Crystal record: TaVGe (Pnma)

The starting structure is a guess, made by putting other elements into another crystal's structure, and relaxing or resizing it with learned potentials.

Our DFT code relaxed the cell in r2SCAN, with our DFT code's soft PAW datasets, plane waves to 500 eV, Gaussian smearing of 0.1 eV. A copy was also relaxed with PBEsol (our DFT code), the machine-learned potential PET-OMAD-S and the hybrid HSE06 (our DFT code).

Computing times, on virtual CPUs of a shared AMD EPYC server
Method | k-points | One run
r2SCAN (our DFT code) | 5×10×4 | 58 s on 2 CPUs
r2SCAN (VASP) | 5×10×4 | not given
PBEsol (our DFT code) | 5×10×4 | 58 s on 1 CPU
r2SCAN+SOC (our DFT code) | 5×10×4 | 2 min on 2 CPUs
mBEEF (VASP) | 5×10×4 | not given
HSE06 (our DFT code) | 5×10×4 | 68 s on 8 CPUs
PET-OMAD-S | n/a | under 1 s on 1 CPU
One run is the wall time to compute the 12-atom cell from scratch, at fixed geometry with those k-points, plus any analysis of its bands, orbitals and charges, which differs between methods.

HSE06 tends to make a metal's bands too wide and its moments too large, so a GGA is often nearer to measurement. The density of states is a broadened average over interpolated bands, and can be 20% or more from the value at the Fermi level itself.

The crystal is orthorhombic (Pnma). Its primitive cell in extended XYZ format, in Å:
12
Lattice="6.5903 0 0 0 3.4436 0 0 0 8.001" pbc="T T T"
V 4.149 0.861 0.483
V 2.442 2.583 7.518
V 5.737 2.583 4.483
V 0.854 0.861 3.518
Ge 4.947 0.861 2.892
Ge 1.643 2.583 5.109
Ge 4.939 2.583 6.893
Ge 1.652 0.861 1.108
Ta 3.63 0.861 5.334
Ta 2.96 2.583 2.667
Ta 6.255 2.583 1.334
Ta 0.335 0.861 6.667

Formation energy (eV/atom): r2SCAN gives −0.470, PBEsol gives −0.464, PET-OMAD-S gives −0.470, HSE06 gives −0.572
Bulk modulus (GPa): PBEsol gives 210, PET-OMAD-S gives 192, HSE06 gives 213
Density of states within 0.4 eV of E_F (states/eV per atom): r2SCAN gives 0.42, PBEsol gives 0.47, HSE06 gives 0.30
Shear modulus (GPa): PBEsol gives 107, PET-OMAD-S gives 95, HSE06 gives 115

At 0 K, PBEsol finds no imaginary vibration at the zone centre.